Relaxed point defects in Na2MgCu2Si2Se6 (C2)

Each is one defect in a periodic cell, named by the atoms that it adds and removes. Nearby atoms may have rearranged, and its site needn't be the most stable one. Unless it was free, the lattice is the bulk crystal's, which may come from another functional.

Cu in place of one Na atom (Cu9Mg4Na7Se24Si8, charge +1, atomic moments summing to 0.8 μB), relaxed in r2SCAN+rVV10:
52
Lattice="-5.4974 -5.7326 7.662 -5.4974 5.7326 7.662 -7.7122 -5.7326 -7.6631" pbc="T T T"
Si -7.741 -5.702 -6.412
Na -8.808 -3.73 -3.836
Se -10.779 -7.483 -2.366
Se -7.668 -5.842 -1.894
Se -7.698 -1.813 -1.935
Se -10.882 -3.716 -1.798
Cu -6.546 -3.809 -1.406
Si -9.876 -5.703 -1.26
Mg -9.667 -1.954 -0.173
Mg -3.309 -1.977 0.061
Si -9.953 -5.777 1.036
Si -6.659 -0.043 1.123
Cu -6.63 -3.838 1.275
Cu -13.244 -3.771 1.508
Se -8.757 -7.612 1.667
Se -8.967 -3.782 1.669
Se -12.228 -9.451 1.788
Se -12.124 -5.844 1.758
Se -5.456 -1.859 1.8
Se -8.868 -0.191 1.761
Se -2.236 -0.105 1.888
Se -12.348 -1.754 2.358
Na -10.9 -7.721 3.797
Na -10.908 -3.876 3.831
Na -4.497 -3.885 3.823
Na -7.689 -2.033 3.83
Cu -14.313 -1.443 3.826
Na -7.703 1.949 3.832
Se -13.024 -3.78 5.794
Se -9.835 -5.88 5.893
Se -16.482 -5.842 5.899
Se -9.944 -1.856 5.85
Se -6.538 -0.181 5.898
Se -9.714 1.947 5.887
Se -6.426 -3.779 5.985
Se -6.645 3.86 5.981
Cu -15.369 -3.765 6.141
Cu -8.763 -3.831 6.372
Cu -5.472 1.867 6.423
Si -12.044 -5.723 6.495
Si -8.748 -0.039 6.534
Mg -12.088 -1.982 7.598
Mg -5.723 -1.95 7.823
Si -8.851 0.005 8.825
Cu -15.425 -3.875 8.879
Cu -8.866 -3.809 9.045
Se -11.19 -3.792 9.437
Se -11.059 -0.153 9.43
Se -7.874 1.951 9.527
Se -7.7 -1.821 9.578
Na -9.99 -1.99 11.519
Si -10.943 -0.042 14.28

Cu in place of one Na atom (Cu9Mg4Na7Se24Si8, charge -1, atomic moments summing to 0.6 μB), loosely relaxed in r2SCAN+rVV10:
52
Lattice="-5.4974 -5.7326 7.662 -5.4974 5.7326 7.662 -7.7122 -5.7326 -7.6631" pbc="T T T"
Si -7.734 -5.662 -6.367
Cu -8.706 -3.976 -5.149
Se -11.119 -7.475 -1.924
Se -7.704 -5.867 -1.759
Se -7.876 -1.817 -1.819
Se -10.893 -3.74 -1.731
Cu -6.682 -3.788 -1.343
Si -9.895 -5.713 -1.147
Mg -13.144 -7.637 -0.073
Mg -3.374 -1.971 -0.106
Mg -9.934 -1.885 0.009
Si -9.898 -5.719 1.158
Si -6.571 -0.053 1.175
Cu -13.159 -3.765 1.348
Se -11.811 -9.436 1.401
Cu -6.624 -3.891 1.355
Se -2.39 -0.296 1.734
Se -12.094 -5.835 1.8
Se -8.942 -3.719 1.771
Se -5.413 -1.915 1.788
Se -11.988 -1.784 1.861
Se -8.728 -0.132 1.907
Se -8.582 -7.383 1.995
Na -11.239 -7.874 3.76
Na -14.306 -1.896 3.842
Na -11.097 -3.801 3.859
Na -4.389 -3.834 3.872
Na -7.703 -2.066 3.864
Na -7.673 1.938 3.875
Se -10.012 -5.879 5.763
Se -6.644 -0.131 5.83
Se -16.593 -5.856 5.867
Se -6.532 -3.795 5.935
Se -10.025 -1.877 5.902
Se -9.843 1.923 5.864
Se -6.707 3.885 5.893
Se -13.222 -3.761 6.01
Cu -8.861 -3.89 6.329
Cu -5.502 1.895 6.348
Si -12.171 -5.748 6.541
Cu -15.604 -3.769 6.511
Si -8.826 -0.038 6.525
Mg -12.147 -1.919 7.709
Si -8.77 0.002 8.822
Cu -14.937 -3.702 8.94
Cu -8.746 -3.842 9.082
Se -11.084 -3.779 9.445
Se -7.782 1.977 9.423
Se -7.506 -1.834 9.474
Se -10.933 -0.155 9.538
Na -9.771 -2.067 11.524
Si -11.038 -0.027 14.304

Cu in place of one Na atom (Cu9Mg4Na7Se24Si8, charge -3, atomic moments summing to 0.5 μB), relaxed in r2SCAN+rVV10:
52
Lattice="-5.4974 -5.7326 7.662 -5.4974 5.7326 7.662 -7.7122 -5.7326 -7.6631" pbc="T T T"
Si -7.706 -5.502 -6.211
Cu -8.637 -4.097 -4.72
Se -11.151 -7.417 -2.044
Se -7.899 -1.787 -1.759
Se -7.715 -5.865 -1.749
Se -10.897 -3.741 -1.73
Cu -6.696 -3.771 -1.345
Si -9.919 -5.728 -1.158
Mg -3.404 -2.024 -0.208
Mg -13.16 -7.715 0.015
Mg -9.984 -1.845 0.011
Se -11.477 -9.424 1.123
Si -9.918 -5.728 1.158
Si -6.523 -0.058 1.204
Cu -6.689 -3.91 1.348
Cu -13.192 -3.739 1.35
Se -2.464 -0.368 1.472
Se -12.117 -5.82 1.789
Se -8.996 -3.704 1.758
Se -5.431 -1.971 1.766
Se -11.976 -1.778 1.818
Se -8.674 -0.115 1.927
Se -8.535 -7.311 2.036
Na -11.548 -8.045 3.617
Na -14.391 -1.728 3.695
Na -4.377 -3.884 3.842
Na -11.167 -3.722 3.859
Na -7.7 -2.082 3.88
Na -7.668 1.971 3.865
Se -10.076 -5.846 5.673
Se -9.882 1.93 5.735
Se -16.628 -5.873 5.828
Se -6.66 -0.133 5.843
Se -6.528 -3.796 5.949
Se -10.002 -1.895 5.936
Se -6.677 3.916 5.889
Se -13.295 -3.741 6.096
Cu -5.519 1.897 6.337
Cu -8.852 -3.934 6.421
Si -12.174 -5.718 6.572
Cu -15.757 -3.737 6.566
Si -8.848 -0.005 6.567
Mg -12.112 -1.895 7.743
Cu -14.595 -3.651 8.738
Si -8.699 -0.09 8.84
Cu -8.676 -3.895 9.187
Se -7.81 1.985 9.362
Se -11.043 -3.776 9.475
Se -10.933 -0.129 9.484
Se -7.336 -2.043 9.752
Na -9.783 -2.037 11.5
Si -11.032 -0.004 14.43

Cu in place of one Mg atom (Cu9Mg3Na8Se24Si8, charge +1, atomic moments summing to 1.6 μB), relaxed in r2SCAN+rVV10:
52
Lattice="-5.4974 -5.7326 7.662 -5.4974 5.7326 7.662 -7.7122 -5.7326 -7.6631" pbc="T T T"
Si -7.722 -5.71 -6.523
Na -8.815 -3.766 -3.849
Se -7.76 -5.868 -1.837
Se -10.921 -3.736 -1.763
Se -7.791 -1.823 -1.815
Se -11.188 -7.572 -1.714
Cu -6.637 -3.842 -1.349
Si -9.952 -5.722 -1.147
Mg -9.896 -1.905 -0.005
Mg -3.309 -1.904 -0.006
Si -9.922 -5.739 1.141
Si -6.604 0.013 1.141
Cu -13.157 -3.798 1.341
Cu -6.569 -3.847 1.328
Se -12.225 -9.411 1.671
Se -8.704 -7.546 1.804
Se -12.142 -5.879 1.753
Se -8.904 -3.765 1.758
Se -11.992 -1.789 1.803
Se -5.42 -1.826 1.8
Se -8.791 -0.102 1.826
Se -2.191 -0.112 1.834
Na -11.008 -7.728 3.816
Na -11.003 -3.759 3.824
Na -4.388 -3.764 3.835
Na -14.301 -2.005 3.811
Na -7.696 -1.993 3.834
Na -7.707 1.974 3.822
Se -16.513 -5.845 5.816
Se -9.915 -5.83 5.822
Se -10.002 -1.811 5.843
Se -6.714 3.951 5.844
Se -13.108 -3.741 5.887
Se -6.569 -0.139 5.892
Se -9.8 1.972 5.894
Se -6.477 -3.674 5.984
Cu -15.434 -3.789 6.321
Cu -8.8 -3.8 6.327
Cu -5.551 1.939 6.303
Si -12.104 -5.717 6.508
Si -8.786 -0.003 6.51
Mg -12.101 -1.913 7.657
Cu -5.497 -1.901 7.657
Si -8.755 0.008 8.798
Cu -15.401 -3.802 8.98
Cu -8.773 -3.791 8.986
Se -11.096 -3.744 9.425
Se -7.519 -1.842 9.361
Se -7.785 1.995 9.413
Se -10.945 -0.139 9.492
Na -9.904 -2.009 11.502
Si -10.981 0.026 14.176

Cu in place of one Mg atom (Cu9Mg3Na8Se24Si8, charge -1), relaxed in r2SCAN+rVV10:
52
Lattice="-5.4974 -5.7326 7.662 -5.4974 5.7326 7.662 -7.7122 -5.7326 -7.6631" pbc="T T T"
Si -7.693 -5.702 -6.52
Na -8.802 -3.773 -3.853
Se -11.142 -7.559 -1.796
Se -7.721 -5.854 -1.834
Se -10.902 -3.76 -1.776
Se -7.808 -1.819 -1.807
Cu -6.624 -3.814 -1.359
Si -9.923 -5.76 -1.162
Mg -9.928 -1.924 -0.004
Mg -3.274 -1.923 -0.006
Si -9.934 -5.736 1.137
Si -6.606 0.003 1.14
Cu -13.167 -3.831 1.347
Cu -6.578 -3.817 1.339
Se -12.227 -9.438 1.72
Se -8.907 -3.753 1.748
Se -8.701 -7.553 1.793
Se -12.104 -5.882 1.803
Se -12.009 -1.819 1.798
Se -5.396 -1.822 1.79
Se -8.79 -0.124 1.825
Se -2.178 -0.116 1.814
Na -11.01 -7.739 3.81
Na -11.015 -3.802 3.802
Na -4.402 -3.773 3.847
Na -14.343 -1.998 3.834
Na -7.688 -2.013 3.839
Na -7.689 1.928 3.844
Se -9.913 -5.854 5.827
Se -16.522 -5.847 5.837
Se -10.002 -1.818 5.849
Se -6.695 3.913 5.846
Se -13.095 -3.748 5.893
Se -6.476 -3.709 5.932
Se -6.593 -0.152 5.851
Se -9.791 1.982 5.899
Cu -15.431 -3.791 6.302
Cu -8.805 -3.813 6.293
Cu -5.531 1.902 6.295
Si -12.099 -5.726 6.508
Si -8.769 -0.002 6.507
Cu -5.572 -2.037 7.685
Mg -12.1 -1.901 7.655
Si -8.784 -0.023 8.806
Cu -15.397 -3.816 9.012
Cu -8.772 -3.799 9.001
Se -11.104 -3.752 9.418
Se -7.562 -1.83 9.433
Se -7.796 1.968 9.426
Se -10.98 -0.125 9.486
Na -9.863 -2 11.484
Si -11.007 0.028 14.17

Cu in place of one Mg atom (Cu9Mg3Na8Se24Si8, charge +2, atomic moments summing to 0.8 μB), relaxed in r2SCAN+rVV10:
52
Lattice="-5.4974 -5.7326 7.662 -5.4974 5.7326 7.662 -7.7122 -5.7326 -7.6631" pbc="T T T"
Si -7.72 -5.7 -6.525
Na -8.817 -3.777 -3.842
Se -7.788 -5.893 -1.835
Se -7.795 -1.826 -1.813
Se -11.236 -7.584 -1.656
Se -10.929 -3.732 -1.736
Cu -6.682 -3.865 -1.331
Si -9.978 -5.721 -1.121
Mg -9.886 -1.89 0.006
Mg -3.319 -1.892 -0.017
Si -6.598 0.016 1.142
Si -9.899 -5.727 1.164
Cu -6.523 -3.862 1.313
Cu -13.144 -3.794 1.339
Se -12.221 -9.403 1.677
Se -8.701 -7.546 1.817
Se -12.129 -5.858 1.77
Se -8.861 -3.76 1.752
Se -11.99 -1.779 1.803
Se -5.413 -1.821 1.803
Se -8.786 -0.097 1.838
Se -2.185 -0.103 1.832
Na -11.025 -7.724 3.825
Na -4.383 -3.772 3.828
Na -10.996 -3.746 3.82
Na -14.284 -2.021 3.792
Na -7.685 -1.987 3.824
Na -7.719 1.989 3.821
Se -16.52 -5.841 5.812
Se -9.922 -5.831 5.807
Se -10.006 -1.822 5.837
Se -6.715 3.946 5.84
Se -13.124 -3.744 5.889
Se -6.578 -0.129 5.885
Se -9.841 1.966 5.9
Se -6.483 -3.679 5.964
Cu -8.797 -3.812 6.304
Cu -5.56 1.932 6.307
Cu -15.449 -3.783 6.361
Si -12.109 -5.717 6.509
Si -8.809 -0.002 6.495
Mg -12.103 -1.934 7.659
Cu -5.504 -1.877 7.654
Si -8.729 0.012 8.779
Cu -8.757 -3.776 8.945
Cu -15.401 -3.804 9
Se -7.468 -1.85 9.311
Se -11.078 -3.744 9.424
Se -7.774 2.001 9.385
Se -10.916 -0.159 9.492
Na -9.923 -2.022 11.519
Si -10.985 0.025 14.169

Cu in place of one Si atom (Cu9Mg4Na8Se24Si7, charge +1), relaxed in r2SCAN+rVV10:
52
Lattice="-5.4974 -5.7326 7.662 -5.4974 5.7326 7.662 -7.7122 -5.7326 -7.6631" pbc="T T T"
Cu -7.582 -5.684 -6.265
Na -8.772 -3.818 -3.899
Se -11.107 -7.54 -1.843
Se -7.714 -5.852 -1.834
Se -10.898 -3.769 -1.81
Se -7.824 -1.814 -1.839
Cu -6.637 -3.8 -1.381
Si -9.902 -5.731 -1.169
Mg -9.89 -1.957 -0.064
Mg -13.176 -7.577 -0.02
Mg -3.308 -1.929 -0.034
Si -9.911 -5.723 1.131
Si -6.613 0.001 1.134
Cu -13.248 -3.919 1.344
Cu -6.573 -3.806 1.308
Se -12.132 -9.374 1.614
Se -12.058 -1.975 1.6
Se -2.214 -0.167 1.697
Se -8.71 -7.545 1.81
Se -8.911 -3.741 1.761
Se -5.415 -1.818 1.838
Se -8.82 -0.147 1.833
Se -12.069 -5.881 1.872
Na -11.018 -7.779 3.819
Na -11.048 -3.755 3.803
Na -14.29 -1.97 3.768
Na -4.441 -3.838 3.885
Na -7.704 -2.033 3.874
Na -7.699 1.974 3.867
Se -9.933 -5.859 5.821
Se -10.001 -1.831 5.835
Se -6.611 -0.109 5.822
Se -16.55 -5.828 5.944
Se -13.108 -3.743 5.897
Se -9.799 1.976 5.894
Se -6.501 -3.776 6.039
Se -6.659 3.944 5.97
Cu -15.432 -3.792 6.296
Cu -8.837 -3.83 6.309
Cu -5.508 1.926 6.317
Si -12.116 -5.732 6.496
Si -8.803 -0.006 6.503
Mg -12.086 -1.911 7.641
Si -8.811 -0.023 8.796
Cu -15.312 -3.831 8.95
Cu -8.785 -3.905 9.025
Se -11.109 -3.76 9.443
Se -7.638 -1.873 9.443
Se -7.836 1.957 9.433
Se -10.997 -0.131 9.485
Na -9.899 -1.959 11.54
Si -10.984 0.018 14.381

Cu in place of one Si atom (Cu9Mg4Na8Se24Si7, charge -1), relaxed in r2SCAN+rVV10:
52
Lattice="-5.4974 -5.7326 7.662 -5.4974 5.7326 7.662 -7.7122 -5.7326 -7.6631" pbc="T T T"
Cu -7.651 -5.731 -6.265
Na -8.762 -3.845 -3.986
Se -11.107 -7.549 -1.857
Se -7.723 -5.861 -1.86
Se -10.887 -3.773 -1.816
Se -7.843 -1.817 -1.835
Cu -6.655 -3.804 -1.371
Si -9.909 -5.741 -1.17
Mg -13.17 -7.657 0.014
Mg -9.927 -1.946 0.01
Mg -3.318 -1.896 0.005
Si -9.886 -5.735 1.133
Si -6.631 -0.011 1.146
Cu -6.539 -3.838 1.339
Cu -13.208 -3.898 1.368
Se -12.101 -9.414 1.61
Se -11.982 -1.965 1.631
Se -2.252 -0.083 1.588
Se -8.856 -3.771 1.733
Se -8.616 -7.5 1.816
Se -12.054 -5.891 1.845
Se -5.417 -1.825 1.82
Se -8.806 -0.125 1.832
Na -11.03 -3.719 3.747
Na -14.293 -1.922 3.67
Na -11.029 -7.8 3.778
Na -7.694 -2.034 3.846
Na -4.416 -3.853 3.874
Na -7.709 1.967 3.868
Se -9.954 -5.86 5.794
Se -6.614 -0.115 5.837
Se -13.127 -3.755 5.87
Se -9.993 -1.839 5.857
Se -9.811 1.976 5.905
Se -16.595 -5.846 5.961
Se -6.491 -3.793 5.999
Se -6.673 3.936 5.96
Cu -15.455 -3.815 6.336
Cu -8.824 -3.847 6.333
Cu -5.504 1.93 6.346
Si -12.128 -5.733 6.501
Si -8.801 -0.003 6.522
Mg -12.111 -1.93 7.632
Si -8.794 -0.01 8.816
Cu -15.291 -3.756 9.042
Cu -8.855 -3.8 9.03
Se -11.173 -3.745 9.441
Se -7.814 1.968 9.419
Se -7.609 -1.842 9.453
Se -10.973 -0.15 9.483
Na -9.91 -1.976 11.543
Si -11.027 0.002 14.485

Cu in place of one Si atom (Cu9Mg4Na8Se24Si7, charge -3), loosely relaxed in r2SCAN+rVV10:
52
Lattice="-5.4974 -5.7326 7.662 -5.4974 5.7326 7.662 -7.7122 -5.7326 -7.6631" pbc="T T T"
Cu -7.751 -5.741 -6.313
Na -8.753 -3.94 -3.992
Se -11.084 -7.564 -1.863
Se -7.714 -5.853 -1.822
Se -10.887 -3.763 -1.826
Se -7.847 -1.826 -1.816
Cu -6.634 -3.795 -1.355
Si -9.919 -5.736 -1.18
Mg -13.152 -7.828 0.025
Mg -10.087 -1.882 0.037
Mg -3.154 -1.816 0.011
Si -9.915 -5.727 1.116
Si -6.638 -0.023 1.143
Cu -6.569 -3.859 1.318
Cu -13.16 -3.815 1.348
Se -8.881 -3.761 1.704
Se -12.127 -9.428 1.795
Se -8.643 -7.499 1.784
Se -12.084 -5.874 1.783
Se -5.435 -1.855 1.775
Se -8.808 -0.117 1.84
Se -2.361 -0.127 1.837
Se -11.95 -1.91 1.861
Na -14.221 -1.88 3.679
Na -11.058 -7.757 3.79
Na -11.013 -3.763 3.77
Na -7.681 -2.027 3.831
Na -4.393 -3.848 3.853
Na -7.728 1.967 3.863
Se -16.525 -5.868 5.798
Se -9.948 -5.843 5.792
Se -6.483 -3.768 5.828
Se -6.694 3.932 5.767
Se -13.111 -3.755 5.885
Se -9.985 -1.82 5.877
Se -6.598 -0.118 5.855
Se -9.791 2 5.942
Cu -15.448 -3.848 6.329
Cu -8.785 -3.827 6.336
Cu -5.532 1.962 6.34
Si -12.125 -5.744 6.504
Si -8.778 0.012 6.532
Mg -12.109 -1.921 7.635
Si -8.76 -0.006 8.824
Cu -15.344 -3.761 9.04
Cu -8.867 -3.833 9.033
Se -11.197 -3.743 9.423
Se -7.79 1.974 9.443
Se -7.619 -1.87 9.455
Se -10.958 -0.149 9.467
Na -9.913 -1.993 11.514
Si -10.991 -0.009 14.465

Cu in place of one Si atom (Cu9Mg4Na8Se24Si7, charge -2, atomic moments summing to 0.6 μB), relaxed in r2SCAN+rVV10:
52
Lattice="-5.4974 -5.7326 7.662 -5.4974 5.7326 7.662 -7.7122 -5.7326 -7.6631" pbc="T T T"
Cu -7.698 -5.736 -6.309
Na -8.758 -3.892 -3.996
Se -11.096 -7.555 -1.863
Se -7.717 -5.86 -1.847
Se -10.886 -3.771 -1.823
Se -7.852 -1.828 -1.823
Cu -6.645 -3.803 -1.367
Si -9.911 -5.74 -1.176
Mg -13.156 -7.739 0.025
Mg -10.007 -1.917 0.026
Mg -3.247 -1.854 0.01
Si -9.901 -5.729 1.123
Si -6.631 -0.014 1.146
Cu -6.552 -3.85 1.332
Cu -13.192 -3.854 1.362
Se -12.113 -9.421 1.708
Se -8.866 -3.765 1.718
Se -2.307 -0.105 1.713
Se -8.63 -7.496 1.8
Se -12.069 -5.877 1.813
Se -11.96 -1.937 1.757
Se -5.427 -1.841 1.798
Se -8.802 -0.121 1.838
Na -14.266 -1.897 3.668
Na -11.049 -7.776 3.78
Na -11.022 -3.736 3.759
Na -7.684 -2.035 3.841
Na -4.404 -3.851 3.861
Na -7.715 1.969 3.868
Se -9.959 -5.852 5.795
Se -6.602 -0.119 5.844
Se -16.559 -5.856 5.872
Se -13.12 -3.758 5.878
Se -6.482 -3.783 5.915
Se -9.983 -1.832 5.87
Se -9.801 1.988 5.923
Se -6.684 3.934 5.866
Cu -15.452 -3.828 6.335
Cu -8.804 -3.843 6.344
Cu -5.513 1.944 6.348
Si -12.134 -5.743 6.504
Si -8.786 0.005 6.528
Mg -12.112 -1.925 7.632
Si -8.781 -0.009 8.821
Cu -15.312 -3.758 9.047
Cu -8.865 -3.814 9.039
Se -11.187 -3.738 9.436
Se -7.806 1.971 9.429
Se -7.614 -1.854 9.456
Se -10.969 -0.153 9.482
Na -9.91 -1.985 11.531
Si -11.004 -0.005 14.445

Cu in place of one Si atom (Cu9Mg4Na8Se24Si7, charge +2, atomic moments summing to 0.8 μB), relaxed in r2SCAN+rVV10:
52
Lattice="-5.4974 -5.7326 7.662 -5.4974 5.7326 7.662 -7.7122 -5.7326 -7.6631" pbc="T T T"
Na -8.763 -3.846 -3.933
Se -7.785 -1.807 -1.917
Se -11.108 -7.569 -1.795
Se -7.712 -5.845 -1.842
Se -10.898 -3.814 -1.821
Cu -6.639 -3.8 -1.365
Si -9.901 -5.755 -1.151
Mg -9.784 -1.977 -0.146
Mg -13.193 -7.572 -0.003
Mg -3.322 -1.867 -0.04
Si -6.624 0.006 1.079
Si -9.878 -5.729 1.154
Se -12.22 -2.212 1.208
Cu -6.562 -3.809 1.313
Cu -13.118 -0.097 1.331
Se -12.17 -9.521 1.557
Cu -13.401 -4.178 1.62
Se -2.261 -0.165 1.728
Se -8.716 -7.589 1.789
Se -8.898 -3.73 1.753
Se -5.43 -1.804 1.819
Se -8.832 -0.156 1.772
Se -12.023 -5.993 1.945
Na -10.962 -7.871 3.818
Na -10.991 -3.692 3.764
Na -14.416 -1.958 3.808
Na -4.498 -3.845 3.896
Na -7.619 -1.911 3.9
Na -7.685 1.985 3.875
Se -9.906 -5.816 5.79
Se -13.066 -3.72 5.831
Se -9.93 -1.752 5.803
Se -16.518 -5.827 5.881
Se -9.797 2.017 5.935
Se -6.67 4.011 5.929
Se -6.501 -3.737 6.027
Se -6.529 0.121 5.96
Cu -15.383 -3.808 6.254
Cu -8.835 -3.78 6.316
Si -12.092 -5.716 6.438
Si -8.76 0.07 6.554
Cu -5.398 2.197 6.842
Mg -12.065 -1.912 7.604
Si -8.858 -0.028 8.841
Cu -15.347 -3.841 8.884
Cu -8.812 -3.906 9.014
Se -11.131 -3.753 9.409
Se -7.656 -1.882 9.445
Se -11.046 -0.164 9.493
Se -7.945 1.968 9.512
Na -9.905 -2.003 11.538
Si -10.941 0.073 14.328

Cu in place of one Se atom (Cu9Mg4Na8Se23Si8, charge +1), relaxed in r2SCAN+rVV10:
52
Lattice="-5.4974 -5.7326 7.662 -5.4974 5.7326 7.662 -7.7122 -5.7326 -7.6631" pbc="T T T"
Se -6.061 -4.351 -5.555
Na -8.686 -3.793 -3.844
Se -10.954 -3.928 -1.949
Se -7.716 -5.906 -1.822
Se -7.817 -1.857 -1.786
Se -11.068 -7.714 -1.605
Cu -6.646 -3.854 -1.31
Si -9.883 -5.776 -1.14
Mg -10.009 -2.175 -0.233
Mg -3.385 -1.899 0.136
Cu -10.587 -8.522 0.654
Si -9.872 -5.698 1.156
Si -13.061 -0.142 1.195
Si -7.004 0.094 1.267
Cu -13.257 -3.978 1.362
Cu -6.524 -3.772 1.371
Cu -9.284 0.638 1.481
Se -8.891 -3.712 1.72
Se -11.938 -2.058 1.702
Se -8.709 -7.539 1.819
Se -12.06 -5.96 1.85
Se -5.592 -1.683 1.913
Se -2.044 -0.125 1.929
Na -4.494 -3.76 3.848
Na -14.219 -2.089 3.841
Na -10.953 -7.723 3.921
Na -10.944 -3.868 3.875
Na -7.741 -2.036 3.879
Na -7.672 2.052 3.901
Se -16.553 -5.966 5.775
Se -6.644 -0.083 5.817
Se -13.055 -3.771 5.892
Se -9.99 -1.826 5.859
Se -9.966 -5.881 6.008
Se -6.502 -3.761 6.023
Se -9.807 1.984 5.981
Se -6.736 3.923 5.967
Cu -15.325 -4.066 6.305
Cu -8.855 -3.832 6.396
Cu -5.533 1.943 6.354
Si -8.816 0 6.558
Si -12.17 -5.755 6.651
Mg -5.636 -1.765 7.614
Mg -12.073 -1.938 7.691
Si -8.801 -0.037 8.856
Cu -8.809 -3.92 9.033
Se -11.148 -3.786 9.424
Se -7.603 -1.907 9.481
Se -11 -0.127 9.503
Se -7.845 1.953 9.498
Na -10.012 -2.051 11.466
Si -10.978 -0.011 14.233

Cu in place of one Se atom (Cu9Mg4Na8Se23Si8, charge +3), loosely relaxed in r2SCAN+rVV10:
52
Lattice="-5.4974 -5.7326 7.662 -5.4974 5.7326 7.662 -7.7122 -5.7326 -7.6631" pbc="T T T"
Na -8.9 -3.825 -3.657
Se -7.775 -1.769 -1.913
Se -11.173 -7.534 -1.783
Se -7.745 -5.859 -1.746
Se -10.917 -3.748 -1.637
Cu -6.695 -3.794 -1.313
Si -9.927 -5.758 -1.07
Mg -9.569 -2.075 -0.074
Mg -3.411 -2.068 0.011
Mg -13.067 -7.714 0.15
Si -0.837 0.638 1.016
Si -9.922 -5.747 1.221
Si -6.536 -0.055 1.17
Cu -6.674 -3.91 1.397
Se -8.984 -3.726 1.847
Se -5.474 -1.944 1.827
Se -8.773 -0.049 1.893
Se -12.34 -9.716 1.971
Se -8.642 -7.46 1.996
Se -12.054 -5.873 2.018
Se -2.479 -0.407 2.064
Na -10.922 -7.816 3.835
Na -4.405 -3.779 3.821
Na -10.974 -3.885 3.915
Na -7.714 -1.997 3.866
Na -7.698 1.95 3.872
Na -14.262 -2.063 3.955
Se -9.893 -5.856 5.881
Se -6.484 -3.651 5.879
Se -10.024 -1.85 5.874
Se -9.855 1.925 5.91
Se -6.815 3.906 5.88
Se -6.616 -0.097 6.004
Se -16.652 -5.912 6.131
Se -13.142 -3.741 6.059
Cu -15.527 -3.81 6.217
Cu -5.527 1.996 6.217
Cu -8.796 -3.822 6.33
Si -12.068 -5.75 6.545
Si -5.718 -5.717 6.549
Si -8.868 -0.019 6.575
Mg -12.014 -1.805 7.764
Cu -16.235 -5.085 8.327
Cu -14.144 -3.649 8.332
Cu -6.063 0.682 8.279
Si -8.857 -0.03 8.873
Cu -8.579 -3.972 8.985
Se -10.987 -3.831 9.455
Se -7.604 -1.873 9.512
Se -7.738 1.895 9.479
Se -11.005 -0.16 9.635
Na -9.896 -2.061 11.557

Cu in place of one Se atom (Cu9Mg4Na8Se23Si8, charge -1), loosely relaxed in r2SCAN+rVV10:
52
Lattice="-5.4974 -5.7326 7.662 -5.4974 5.7326 7.662 -7.7122 -5.7326 -7.6631" pbc="T T T"
Na -8.737 -3.807 -3.9
Se -10.838 -3.792 -1.948
Se -7.767 -1.806 -1.868
Se -11.083 -7.546 -1.81
Se -7.692 -5.849 -1.808
Cu -6.607 -3.798 -1.337
Si -9.899 -5.71 -1.168
Mg -9.893 -1.974 -0.166
Mg -13.21 -7.595 0.017
Mg -3.19 -1.857 0.023
Si -9.913 -5.733 1.142
Cu -12.418 -2.19 1.087
Si -6.644 -0.008 1.119
Cu -13.343 -4.27 1.379
Cu -6.63 -3.795 1.36
Si -12.983 -0.062 1.401
Se -8.972 -3.699 1.738
Se -12.188 -9.355 1.76
Se -8.647 -7.53 1.774
Se -5.428 -1.819 1.799
Se -8.859 -0.141 1.772
Se -2.15 -0.104 1.795
Se -12.008 -6.051 1.991
Na -11.132 -3.644 3.641
Na -14.313 -1.933 3.767
Na -10.877 -7.831 3.885
Na -4.47 -3.808 3.893
Na -7.621 -1.918 3.91
Na -7.64 2.003 3.886
Se -16.505 -5.814 5.85
Se -9.894 -5.819 5.828
Se -9.934 -1.768 5.844
Se -13.056 -3.72 5.858
Se -6.656 4.03 5.855
Se -6.458 -3.717 6.004
Se -6.535 0.095 5.991
Se -9.76 2.021 5.968
Cu -15.382 -3.791 6.317
Cu -8.795 -3.786 6.323
Si -12.078 -5.713 6.482
Si -8.745 0.053 6.585
Cu -5.325 2.22 6.776
Mg -12.067 -1.919 7.645
Si -8.854 0.012 8.878
Cu -15.369 -3.772 9.018
Cu -8.766 -3.83 9.007
Se -11.116 -3.786 9.42
Se -7.645 -1.813 9.508
Se -11.064 -0.129 9.481
Se -7.876 1.961 9.548
Na -9.93 -1.969 11.52
Si -10.938 0.038 14.395

Cu in place of one Se atom (Cu9Mg4Na8Se23Si8, charge -3), loosely relaxed in r2SCAN+rVV10:
52
Lattice="-5.4974 -5.7326 7.662 -5.4974 5.7326 7.662 -7.7122 -5.7326 -7.6631" pbc="T T T"
Si -7.743 -5.759 -6.519
Na -8.879 -3.838 -3.749
Se -11.062 -7.398 -1.775
Se -7.724 -5.815 -1.775
Se -7.758 -1.773 -1.847
Se -10.884 -3.705 -1.646
Cu -6.62 -3.769 -1.316
Si -9.837 -5.654 -0.822
Mg -3.26 -1.917 -0.06
Mg -10.074 -1.577 -0.148
Mg -13.093 -7.604 0.043
Cu -13.195 -3.965 1.379
Cu -6.616 -3.689 1.395
Si -9.53 -5.805 1.516
Si -6.623 -0.023 1.462
Se -8.865 -3.053 1.713
Se -5.176 -1.833 1.737
Cu -8.731 -0.565 1.695
Se -12.007 -5.916 1.785
Se -12.167 -1.901 1.822
Se -2.211 -0.149 1.772
Se -12.33 -9.543 1.852
Na -7.79 1.874 3.562
Na -10.822 -3.896 3.708
Na -10.96 -7.7 3.771
Na -4.418 -3.636 3.821
Na -14.328 -1.979 3.883
Na -7.483 -1.925 3.875
Se -16.601 -5.636 5.632
Se -12.994 -3.813 5.78
Se -10.012 -1.789 5.782
Se -9.774 1.995 5.845
Se -6.696 3.955 5.781
Se -9.948 -5.85 5.934
Se -6.615 -0.063 5.905
Se -6.531 -3.678 5.973
Cu -8.879 -3.787 6.35
Cu -5.504 1.98 6.354
Cu -15.315 -3.633 6.493
Si -8.828 0.007 6.505
Si -12.14 -5.732 6.742
Mg -12.234 -2.025 7.656
Cu -15.68 -4.654 8.699
Si -8.893 0 8.803
Cu -8.65 -3.766 9.014
Se -14.514 -2.503 8.991
Se -10.961 -3.701 9.363
Se -11.122 -0.086 9.435
Se -7.819 1.938 9.392
Se -7.581 -1.743 9.507
Na -9.916 -2.002 11.468
Si -11.006 0.058 14.15
